Relaxed structures from a DFT study of Ir(acac)3 adsorbed on Al/Ir-terminated IrAl(110)

They can include metastable forms and reference structures, such as a clean host or a free molecule. Learned potentials proposed many of the starting structures, and made any amorphous part.

A slab (Al56C15H21Ir57O6), relaxed in rev-vdW-DF2 with the first 56 atoms held:
155
Lattice="14.7277 0 0 -4.9092 12.1497 0 0 0 30" pbc="T T F"
Al 3.682 0 6
Al 11.046 0 6
Ir 1.227 0.868 6
Ir 8.591 0.868 6
Al 6.137 1.736 6
Al 13.5 1.736 6
Ir 3.682 2.603 6
Ir 11.046 2.603 6
Al 1.227 3.471 6
Al 8.591 3.471 6
Ir -1.227 4.339 6
Ir 6.137 4.339 6
Al 3.682 5.207 6
Al 11.046 5.207 6
Ir 1.227 6.075 6
Ir 8.591 6.075 6
Al -1.227 6.943 6
Al 6.137 6.943 6
Ir 3.682 7.811 6
Ir 11.046 7.811 6
Al 1.227 8.678 6
Al 8.591 8.678 6
Ir -1.227 9.546 6
Ir 6.137 9.546 6
Al -3.682 10.414 6
Al 3.682 10.414 6
Ir 1.227 11.282 6
Ir 8.591 11.282 6
Al 0 0 8.126
Al 7.364 0 8.126
Ir 4.909 0.868 8.126
Ir 12.273 0.868 8.126
Al 2.455 1.736 8.126
Al 9.819 1.736 8.126
Ir 0 2.603 8.126
Ir 7.364 2.603 8.126
Al 4.909 3.471 8.126
Al 12.273 3.471 8.126
Ir 2.455 4.339 8.126
Ir 9.819 4.339 8.126
Al 0 5.207 8.126
Al 7.364 5.207 8.126
Ir -2.455 6.075 8.126
Ir 4.909 6.075 8.126
Al 2.455 6.943 8.126
Al 9.819 6.943 8.126
Ir 0 7.811 8.126
Ir 7.364 7.811 8.126
Al -2.455 8.678 8.126
Al 4.909 8.678 8.126
Ir 2.455 9.546 8.126
Ir 9.819 9.546 8.126
Al 0 10.414 8.126
Al 7.364 10.414 8.126
Ir -2.455 11.282 8.126
Ir 4.909 11.282 8.126
Ir 1.228 0.868 10.196
Ir 8.592 0.868 10.195
Ir 3.683 2.604 10.198
Ir 11.045 2.604 10.198
Ir -1.227 4.339 10.195
Ir 6.136 4.339 10.197
Ir 1.228 6.073 10.196
Ir 8.592 6.073 10.197
Ir 3.683 7.811 10.195
Ir 11.046 7.812 10.195
Ir -1.228 9.546 10.195
Ir 6.136 9.546 10.197
Ir 1.228 11.282 10.195
Ir 8.591 11.282 10.196
Al 3.681 0.001 10.268
Al 11.047 0 10.27
Al 6.136 1.737 10.268
Al 13.501 1.736 10.27
Al 1.227 3.47 10.268
Al 8.589 3.47 10.269
Al 3.684 5.206 10.268
Al 11.047 5.207 10.268
Al -1.227 6.943 10.267
Al 6.138 6.943 10.268
Al 1.227 8.678 10.269
Al 8.59 8.68 10.269
Al -3.682 10.415 10.268
Al 3.683 10.413 10.269
Ir 4.91 0.866 12.275
Ir 12.275 0.868 12.275
Ir 0.001 2.603 12.277
Ir 7.361 2.602 12.274
Ir 2.455 4.337 12.274
Ir 9.817 4.338 12.276
Ir -2.453 6.078 12.273
Ir 4.91 6.077 12.271
Ir -0.001 7.807 12.275
Ir 7.364 7.808 12.275
Ir 2.454 9.548 12.275
Ir 9.819 9.551 12.274
Ir -2.455 11.281 12.274
Ir 4.911 11.28 12.275
Al 0.001 0.002 12.509
Al 7.37 0 12.491
Al 2.455 1.733 12.51
Al 9.819 1.732 12.504
Al 4.911 3.47 12.53
Al 12.277 3.472 12.5
Al -0.003 5.205 12.501
Al 7.353 5.205 12.509
Al 2.454 6.949 12.48
Al 9.821 6.953 12.478
Al -2.454 8.679 12.51
Al 4.91 8.678 12.51
Al -0.003 10.406 12.485
Al 7.365 10.412 12.507
H 9.577 4.596 14.853
H 2.903 5.077 14.973
H 0.328 12.147 15.016
H 9.077 6.111 15.628
C 9.541 5.133 15.827
H 1.804 11.662 15.869
C 2.722 5.41 16.008
H 2.353 6.444 16.004
C 0.731 11.862 16.007
H 10.573 5.272 16.172
H 0.222 10.95 16.342
H 1.935 4.756 16.42
O 4.611 4.156 16.601
O 7.44 4.387 16.551
O 6.19 1.879 16.7
C 8.704 4.357 16.798
C 3.972 5.252 16.825
C 5.442 0.862 16.951
Ir 6.104 3.553 17.804
C 9.335 3.667 17.846
C 4.328 6.245 17.752
H 3.707 7.14 17.754
H 10.422 3.725 17.869
C 4.483 0.765 17.973
H -0.978 11.977 18.021
C 5.372 6.215 18.689
C 4.161 1.724 18.944
C 8.732 2.926 18.872
O 6.175 5.232 18.903
O 7.468 2.777 19.057
O 4.703 2.884 19.075
H 6.599 7.856 19.299
H 4.848 8.173 19.461
C 5.628 7.41 19.566
H 10.651 2.421 19.748
H 2.671 0.43 19.845
H 9.406 1.141 19.838
H 2.296 2.18 19.889
C 9.584 2.225 19.896
C 3.099 1.431 19.968
H 5.694 7.091 20.616
H 9.288 2.548 20.905
H 3.527 1.523 20.977

A slab (Al56C15H21Ir57O6), relaxed in rev-vdW-DF2 with the first 56 atoms held:
155
Lattice="14.7277 0 0 -4.9092 12.1497 0 0 0 30" pbc="T T F"
Al 3.682 0 6
Al 11.046 0 6
Ir 1.227 0.868 6
Ir 8.591 0.868 6
Al 6.137 1.736 6
Al 13.5 1.736 6
Ir 3.682 2.603 6
Ir 11.046 2.603 6
Al 1.227 3.471 6
Al 8.591 3.471 6
Ir -1.227 4.339 6
Ir 6.137 4.339 6
Al 3.682 5.207 6
Al 11.046 5.207 6
Ir 1.227 6.075 6
Ir 8.591 6.075 6
Al -1.227 6.943 6
Al 6.137 6.943 6
Ir 3.682 7.811 6
Ir 11.046 7.811 6
Al 1.227 8.678 6
Al 8.591 8.678 6
Ir -1.227 9.546 6
Ir 6.137 9.546 6
Al -3.682 10.414 6
Al 3.682 10.414 6
Ir 1.227 11.282 6
Ir 8.591 11.282 6
Al 0 0 8.126
Al 7.364 0 8.126
Ir 4.909 0.868 8.126
Ir 12.273 0.868 8.126
Al 2.455 1.736 8.126
Al 9.819 1.736 8.126
Ir 0 2.603 8.126
Ir 7.364 2.603 8.126
Al 4.909 3.471 8.126
Al 12.273 3.471 8.126
Ir 2.455 4.339 8.126
Ir 9.819 4.339 8.126
Al 0 5.207 8.126
Al 7.364 5.207 8.126
Ir -2.455 6.075 8.126
Ir 4.909 6.075 8.126
Al 2.455 6.943 8.126
Al 9.819 6.943 8.126
Ir 0 7.811 8.126
Ir 7.364 7.811 8.126
Al -2.455 8.678 8.126
Al 4.909 8.678 8.126
Ir 2.455 9.546 8.126
Ir 9.819 9.546 8.126
Al 0 10.414 8.126
Al 7.364 10.414 8.126
Ir -2.455 11.282 8.126
Ir 4.909 11.282 8.126
Ir 1.229 0.869 10.194
Ir 8.591 0.868 10.196
Ir 3.681 2.603 10.195
Ir 11.046 2.604 10.196
Ir -1.227 4.34 10.196
Ir 6.137 4.341 10.199
Ir 1.226 6.076 10.195
Ir 8.592 6.073 10.198
Ir 3.684 7.809 10.198
Ir 11.044 7.812 10.199
Ir -1.226 9.546 10.195
Ir 6.136 9.546 10.196
Ir 1.228 11.282 10.196
Ir 8.591 11.281 10.197
Al 3.684 0 10.266
Al 11.046 0 10.269
Al 6.136 1.735 10.268
Al 13.501 1.737 10.269
Al 1.226 3.472 10.266
Al 8.59 3.472 10.27
Al 3.681 5.207 10.268
Al 11.047 5.209 10.268
Al -1.228 6.943 10.269
Al 6.14 6.943 10.269
Al 1.228 8.679 10.268
Al 8.589 8.675 10.268
Al -3.68 10.415 10.267
Al 3.681 10.414 10.269
Ir 4.908 0.864 12.276
Ir 12.274 0.867 12.275
Ir 0.004 2.608 12.275
Ir 7.359 2.603 12.274
Ir 2.45 4.336 12.271
Ir 9.826 4.34 12.274
Ir -2.456 6.075 12.275
Ir 4.912 6.076 12.277
Ir 0 7.811 12.275
Ir 7.364 7.808 12.277
Ir 2.455 9.546 12.274
Ir 9.815 9.544 12.275
Ir -2.45 11.285 12.27
Ir 4.905 11.283 12.275
Al 0.005 0.011 12.479
Al 7.36 -0.001 12.509
Al 2.456 1.736 12.511
Al 9.817 1.732 12.485
Al 4.904 3.464 12.481
Al 12.281 3.471 12.501
Al -0.002 5.21 12.51
Al 7.375 5.207 12.53
Al 2.451 6.942 12.493
Al 9.816 6.939 12.522
Al -2.45 8.678 12.496
Al 4.91 8.682 12.504
Al 0.002 10.414 12.509
Al 7.353 10.413 12.496
H 4.943 6.027 14.81
H 9.729 9.786 14.796
H 10.041 3.815 15.18
H 6.862 3.885 15.528
H 8.82 2.629 15.695
C 9.932 10.179 15.814
H 9.776 11.265 15.813
H 4.556 4.649 15.859
C 4.942 5.678 15.868
C 9.433 3.473 16.039
H -3.734 9.965 16.018
C 7.247 4.715 16.123
C 6.334 5.746 16.419
H 4.27 6.333 16.436
C 8.59 4.617 16.524
O 9.137 8.188 16.744
H 10.123 3.15 16.83
C 9.07 9.47 16.814
O 6.58 6.796 17.12
O 9.221 5.45 17.277
H 8.322 11.299 17.592
C 8.297 10.217 17.72
Ir 8.297 7.01 18.137
C 7.509 9.734 18.774
O 7.385 8.502 19.126
O 9.988 7.331 19.17
H 6.911 11.736 19.355
O 7.48 5.74 19.462
H 5.635 10.489 19.466
C 6.706 10.69 19.613
H -2.37 6.857 20.181
C 10.225 6.732 20.282
C 8.109 5.377 20.524
H 6.925 10.524 20.678
H 7.151 3.48 20.774
C 9.379 5.817 20.93
C 11.553 7.091 20.893
H -3.137 8.175 21.078
C 7.352 4.385 21.366
H 6.378 4.811 21.647
H 11.733 6.558 21.833
H 9.752 5.402 21.866
H 7.902 4.109 22.273

A slab (Al56C15H21Ir57O6), relaxed in rev-vdW-DF2 with the first 56 atoms held:
155
Lattice="14.7277 0 0 -4.9092 12.1497 0 0 0 30" pbc="T T F"
Al 3.682 0 6
Al 11.046 0 6
Ir 1.227 0.868 6
Ir 8.591 0.868 6
Al 6.137 1.736 6
Al 13.5 1.736 6
Ir 3.682 2.603 6
Ir 11.046 2.603 6
Al 1.227 3.471 6
Al 8.591 3.471 6
Ir -1.227 4.339 6
Ir 6.137 4.339 6
Al 3.682 5.207 6
Al 11.046 5.207 6
Ir 1.227 6.075 6
Ir 8.591 6.075 6
Al -1.227 6.943 6
Al 6.137 6.943 6
Ir 3.682 7.811 6
Ir 11.046 7.811 6
Al 1.227 8.678 6
Al 8.591 8.678 6
Ir -1.227 9.546 6
Ir 6.137 9.546 6
Al -3.682 10.414 6
Al 3.682 10.414 6
Ir 1.227 11.282 6
Ir 8.591 11.282 6
Al 0 0 8.126
Al 7.364 0 8.126
Ir 4.909 0.868 8.126
Ir 12.273 0.868 8.126
Al 2.455 1.736 8.126
Al 9.819 1.736 8.126
Ir 0 2.603 8.126
Ir 7.364 2.603 8.126
Al 4.909 3.471 8.126
Al 12.273 3.471 8.126
Ir 2.455 4.339 8.126
Ir 9.819 4.339 8.126
Al 0 5.207 8.126
Al 7.364 5.207 8.126
Ir -2.455 6.075 8.126
Ir 4.909 6.075 8.126
Al 2.455 6.943 8.126
Al 9.819 6.943 8.126
Ir 0 7.811 8.126
Ir 7.364 7.811 8.126
Al -2.455 8.678 8.126
Al 4.909 8.678 8.126
Ir 2.455 9.546 8.126
Ir 9.819 9.546 8.126
Al 0 10.414 8.126
Al 7.364 10.414 8.126
Ir -2.455 11.282 8.126
Ir 4.909 11.282 8.126
Ir 1.225 0.869 10.198
Ir 8.593 0.866 10.197
Ir 3.683 2.603 10.195
Ir 11.046 2.604 10.196
Ir -1.227 4.338 10.197
Ir 6.138 4.338 10.196
Ir 1.228 6.075 10.195
Ir 8.591 6.074 10.195
Ir 3.682 7.81 10.196
Ir 11.046 7.811 10.196
Ir -1.226 9.547 10.195
Ir 6.137 9.547 10.199
Ir 1.227 11.282 10.195
Ir 8.593 11.281 10.199
Al 3.682 0 10.268
Al 11.049 -0.001 10.269
Al 6.137 1.736 10.269
Al 13.5 1.733 10.269
Al 1.229 3.472 10.268
Al 8.591 3.471 10.268
Al 3.684 5.208 10.267
Al 11.047 5.206 10.269
Al -1.226 6.943 10.269
Al 6.135 6.942 10.268
Al 1.228 8.679 10.267
Al 8.59 8.679 10.269
Al -3.681 10.416 10.269
Al 3.681 10.412 10.269
Ir 4.907 0.867 12.275
Ir 12.275 0.867 12.275
Ir -0.002 2.602 12.276
Ir 7.365 2.601 12.275
Ir 2.461 4.343 12.27
Ir 9.817 4.338 12.275
Ir -2.453 6.076 12.275
Ir 4.91 6.073 12.275
Ir 0.006 7.813 12.275
Ir 7.36 7.807 12.273
Ir 2.452 9.544 12.274
Ir 9.823 9.545 12.275
Ir -2.453 11.284 12.276
Ir 4.912 11.28 12.278
Al 2.459 1.737 12.492
Al 9.821 1.74 12.491
Al 4.912 3.471 12.508
Al 12.268 3.473 12.502
Al 0.004 5.214 12.487
Al 7.361 5.204 12.509
Al 2.459 6.943 12.51
Al 9.815 6.934 12.476
Al -2.441 8.68 12.486
Al 4.907 8.673 12.505
Al 0 10.415 12.511
Al 7.369 10.412 12.52
Al -4.909 12.147 12.529
Al 2.447 12.148 12.487
H 0.114 2.828 14.848
H 10.188 8.953 14.866
H 4.816 11.483 14.892
H 9.261 0.705 15.913
H 1.479 2.603 15.949
C 0.452 2.998 15.892
C 10.199 8.571 15.906
C 4.522 11.767 15.925
H 9.355 7.868 15.983
H 0.467 4.078 16.087
H 11.141 8.036 16.082
H 3.587 11.247 16.172
O 14.234 0.984 16.609
O 8.908 10.374 16.637
O 6.721 12.093 16.657
C -0.44 2.251 16.835
C 9.997 9.72 16.846
C 5.637 11.433 16.871
C -1.127 2.944 17.846
H -2.887 9.359 17.829
C -3.767 10 17.829
Ir 8.338 11.882 17.831
H -0.992 4.025 17.859
H 4.46 9.979 17.873
C 5.436 10.462 17.867
C 12.777 2.41 18.848
C -3.807 10.999 18.814
C 6.333 10.057 18.866
O 12.522 1.163 19.039
O -4.765 11.835 19.01
O 7.515 10.526 19.062
H 2.698 0.006 19.643
H -1.882 10.399 19.613
H 12.346 4.379 19.652
H 6.574 8.093 19.676
H 4.889 8.687 19.729
H 11.019 3.186 19.789
C 12.109 3.326 19.839
C 5.939 8.978 19.839
C -2.656 11.158 19.77
H -3.025 11.097 20.804
H 12.423 3.057 20.858
H 6.121 9.323 20.867

A slab (Al56C15H21Ir57O6), relaxed in rev-vdW-DF2 with the first 56 atoms held:
155
Lattice="14.7277 0 0 -4.9092 12.1497 0 0 0 30" pbc="T T F"
Al 3.682 0 6
Al 11.046 0 6
Ir 1.227 0.868 6
Ir 8.591 0.868 6
Al 6.137 1.736 6
Al 13.5 1.736 6
Ir 3.682 2.603 6
Ir 11.046 2.603 6
Al 1.227 3.471 6
Al 8.591 3.471 6
Ir -1.227 4.339 6
Ir 6.137 4.339 6
Al 3.682 5.207 6
Al 11.046 5.207 6
Ir 1.227 6.075 6
Ir 8.591 6.075 6
Al -1.227 6.943 6
Al 6.137 6.943 6
Ir 3.682 7.811 6
Ir 11.046 7.811 6
Al 1.227 8.678 6
Al 8.591 8.678 6
Ir -1.227 9.546 6
Ir 6.137 9.546 6
Al -3.682 10.414 6
Al 3.682 10.414 6
Ir 1.227 11.282 6
Ir 8.591 11.282 6
Al 0 0 8.126
Al 7.364 0 8.126
Ir 4.909 0.868 8.126
Ir 12.273 0.868 8.126
Al 2.455 1.736 8.126
Al 9.819 1.736 8.126
Ir 0 2.603 8.126
Ir 7.364 2.603 8.126
Al 4.909 3.471 8.126
Al 12.273 3.471 8.126
Ir 2.455 4.339 8.126
Ir 9.819 4.339 8.126
Al 0 5.207 8.126
Al 7.364 5.207 8.126
Ir -2.455 6.075 8.126
Ir 4.909 6.075 8.126
Al 2.455 6.943 8.126
Al 9.819 6.943 8.126
Ir 0 7.811 8.126
Ir 7.364 7.811 8.126
Al -2.455 8.678 8.126
Al 4.909 8.678 8.126
Ir 2.455 9.546 8.126
Ir 9.819 9.546 8.126
Al 0 10.414 8.126
Al 7.364 10.414 8.126
Ir -2.455 11.282 8.126
Ir 4.909 11.282 8.126
Ir 1.228 0.868 10.196
Ir 8.59 0.867 10.195
Ir 3.682 2.604 10.196
Ir 11.046 2.606 10.199
Ir -1.227 4.338 10.198
Ir 6.136 4.34 10.195
Ir 1.226 6.076 10.199
Ir 8.593 6.074 10.197
Ir 3.683 7.81 10.195
Ir 11.046 7.811 10.196
Ir -1.227 9.545 10.198
Ir 6.137 9.546 10.196
Ir 1.228 11.283 10.195
Ir 8.591 11.282 10.195
Al 3.683 0.001 10.269
Al 11.044 -0.001 10.268
Al 6.136 1.736 10.267
Al 13.499 1.736 10.27
Al 1.228 3.473 10.268
Al 8.59 3.471 10.269
Al 3.681 5.207 10.269
Al 11.049 5.207 10.269
Al -1.229 6.94 10.269
Al 6.137 6.943 10.268
Al 1.229 8.679 10.268
Al 8.591 8.678 10.268
Al -3.682 10.414 10.269
Al 3.684 10.414 10.267
Ir 4.913 0.872 12.275
Ir 12.268 0.866 12.274
Ir 0.008 2.603 12.273
Ir 7.359 2.601 12.272
Ir 2.453 4.339 12.275
Ir 9.822 4.34 12.278
Ir -2.454 6.072 12.277
Ir 4.91 6.075 12.274
Ir -0.003 7.809 12.276
Ir 7.364 7.81 12.274
Ir 2.46 9.549 12.271
Ir 9.816 9.547 12.275
Ir -2.453 11.281 12.275
Ir 4.909 11.279 12.276
Al 7.365 0 12.511
Al 2.462 1.735 12.503
Al 9.813 1.729 12.484
Al 4.907 3.473 12.51
Al 12.283 3.471 12.53
Al -0.002 5.203 12.522
Al 7.361 5.206 12.493
Al 2.459 6.943 12.494
Al 9.82 6.947 12.501
Al -2.463 8.677 12.5
Al 4.912 8.678 12.509
Al 0.005 10.422 12.484
Al 7.361 10.413 12.508
Al 9.818 12.146 12.483
H 9.869 4.366 14.822
H -0.046 7.979 14.846
H 0.132 1.928 15.221
H 11.628 2.203 15.516
H 13.503 0.837 15.59
C 9.836 4.109 15.905
C 0.281 8.285 15.862
H 0.235 9.379 15.932
C -0.561 1.599 16.017
H 9.348 3.127 15.976
H 1.327 7.957 15.959
C 12.071 2.988 16.131
H 9.239 4.872 16.42
C 13.405 2.791 16.521
C 11.23 4.072 16.457
H 0.045 1.168 16.827
O -0.563 6.319 16.805
C -0.565 7.603 16.894
O 11.546 5.081 17.187
O -0.632 3.565 17.285
H -1.175 9.453 17.738
C -1.26 8.372 17.844
Ir -1.444 5.16 18.19
C -2.041 7.912 18.912
O 0.279 5.346 19.202
O -2.239 6.681 19.235
O 12.406 3.916 19.5
H -2.5 9.932 19.555
H 10.893 8.752 19.716
C -2.747 8.895 19.807
H 2.629 4.667 20.157
C 0.496 4.702 20.294
C 13.024 3.49 20.544
H 11.937 1.661 20.778
C -0.4 3.831 20.937
C 1.857 4.952 20.886
H -2.481 8.698 20.856
H 1.981 6.027 21.083
C 12.211 2.539 21.382
H 11.273 3.028 21.684
H 2.013 4.394 21.815
H -0.041 3.371 21.856
H 12.752 2.209 22.275

A slab (Al56C15H21Ir57O6), relaxed in rev-vdW-DF2 with the first 56 atoms held:
155
Lattice="14.7277 0 0 -4.9092 12.1497 0 0 0 30" pbc="T T F"
Al 3.682 0 6
Al 11.046 0 6
Ir 1.227 0.868 6
Ir 8.591 0.868 6
Al 6.137 1.736 6
Al 13.5 1.736 6
Ir 3.682 2.603 6
Ir 11.046 2.603 6
Al 1.227 3.471 6
Al 8.591 3.471 6
Ir -1.227 4.339 6
Ir 6.137 4.339 6
Al 3.682 5.207 6
Al 11.046 5.207 6
Ir 1.227 6.075 6
Ir 8.591 6.075 6
Al -1.227 6.943 6
Al 6.137 6.943 6
Ir 3.682 7.811 6
Ir 11.046 7.811 6
Al 1.227 8.678 6
Al 8.591 8.678 6
Ir -1.227 9.546 6
Ir 6.137 9.546 6
Al -3.682 10.414 6
Al 3.682 10.414 6
Ir 1.227 11.282 6
Ir 8.591 11.282 6
Al 0 0 8.126
Al 7.364 0 8.126
Ir 4.909 0.868 8.126
Ir 12.273 0.868 8.126
Al 2.455 1.736 8.126
Al 9.819 1.736 8.126
Ir 0 2.603 8.126
Ir 7.364 2.603 8.126
Al 4.909 3.471 8.126
Al 12.273 3.471 8.126
Ir 2.455 4.339 8.126
Ir 9.819 4.339 8.126
Al 0 5.207 8.126
Al 7.364 5.207 8.126
Ir -2.455 6.075 8.126
Ir 4.909 6.075 8.126
Al 2.455 6.943 8.126
Al 9.819 6.943 8.126
Ir 0 7.811 8.126
Ir 7.364 7.811 8.126
Al -2.455 8.678 8.126
Al 4.909 8.678 8.126
Ir 2.455 9.546 8.126
Ir 9.819 9.546 8.126
Al 0 10.414 8.126
Al 7.364 10.414 8.126
Ir -2.455 11.282 8.126
Ir 4.909 11.282 8.126
Ir 1.228 0.866 10.204
Ir 8.581 0.901 10.186
Ir 3.702 2.573 10.223
Ir 11.043 2.609 10.197
Ir -1.225 4.337 10.196
Ir 6.144 4.318 10.221
Ir 1.223 6.078 10.19
Ir 8.596 6.075 10.198
Al 6.143 6.942 10.248
Ir 3.676 7.815 10.184
Ir 11.047 7.811 10.195
Ir 6.14 9.548 10.192
Ir -1.23 9.551 10.2
Ir 1.207 11.301 10.201
Ir 8.589 11.282 10.194
Al 11.042 0.004 10.256
Al 6.119 1.737 10.308
Al 13.496 1.733 10.267
Al 1.237 3.467 10.252
Al 8.596 3.484 10.281
Al 3.69 5.198 10.267
Al 11.048 5.209 10.262
Al -1.229 6.944 10.273
Al 1.223 8.68 10.258
Al 8.592 8.679 10.273
Al -3.685 10.412 10.263
Al 3.686 10.415 10.263
Al -1.238 12.146 10.301
Ir 4.924 6.119 12.246
Ir 12.26 0.86 12.27
Ir 0.007 2.61 12.264
Ir 2.444 4.339 12.255
Ir 9.83 4.355 12.28
Ir 12.264 6.069 12.274
Ir 0.006 7.819 12.277
Ir 7.354 7.808 12.273
Ir 2.44 9.537 12.263
Ir 9.823 9.546 12.275
Ir -2.487 11.264 12.29
Ir 4.938 11.284 12.268
Ir 4.94 0.892 12.419
Ir 7.32 2.533 12.37
Al 2.511 12.091 12.372
Al 2.491 1.731 12.495
Al 9.812 1.747 12.482
Al 12.276 3.462 12.495
Al -0.011 5.224 12.484
Al 7.372 5.197 12.473
Al 2.46 6.935 12.476
Al 9.812 6.958 12.51
Al -2.456 8.662 12.513
Al 4.905 8.7 12.486
Al -0.012 10.425 12.472
Al 7.377 10.403 12.52
Al 9.795 12.144 12.477
Al 4.87 3.575 12.738
C 6.53 2.46 14.383
H 6.573 0.31 14.542
C 5.817 1.122 14.481
O 5.516 3.518 14.485
H 0.275 2.718 14.629
H 8.411 1.809 15.185
H 8.167 3.564 15.314
H 2.98 7.834 15.33
H 0.768 1.201 15.4
C 7.666 2.59 15.394
O 2.721 3.061 15.494
H 0.304 10.865 15.495
H -1.363 11.467 15.528
C 0.509 2.251 15.612
C 5.001 0.864 15.676
H 4.484 8.747 15.674
O 3.87 5.598 15.905
C 3.818 7.948 16.029
C -0.358 11.611 15.96
H -0.392 2.279 16.238
C 1.675 2.941 16.248
C 4.554 6.649 16.206
Ir 4.482 3.731 16.271
H 7.306 2.454 16.425
O 4.708 1.72 16.566
C 5.861 6.66 16.708
H 8.729 5.472 16.823
H 6.325 7.638 16.836
H 3.407 8.261 17.004
H -0.421 11.448 17.044
O 6.227 4.32 17.082
C 6.612 5.549 17.108
C 1.541 3.356 17.582
C 8.014 5.738 17.62
H 8.205 6.775 17.918
H 0.555 3.222 18.022
O 3.77 4.016 18.123
C 2.535 3.85 18.434
H 8.198 5.064 18.468
C 2.211 4.202 19.86
H 1.143 4.088 20.078
H 2.516 5.239 20.063
H 2.79 3.557 20.538
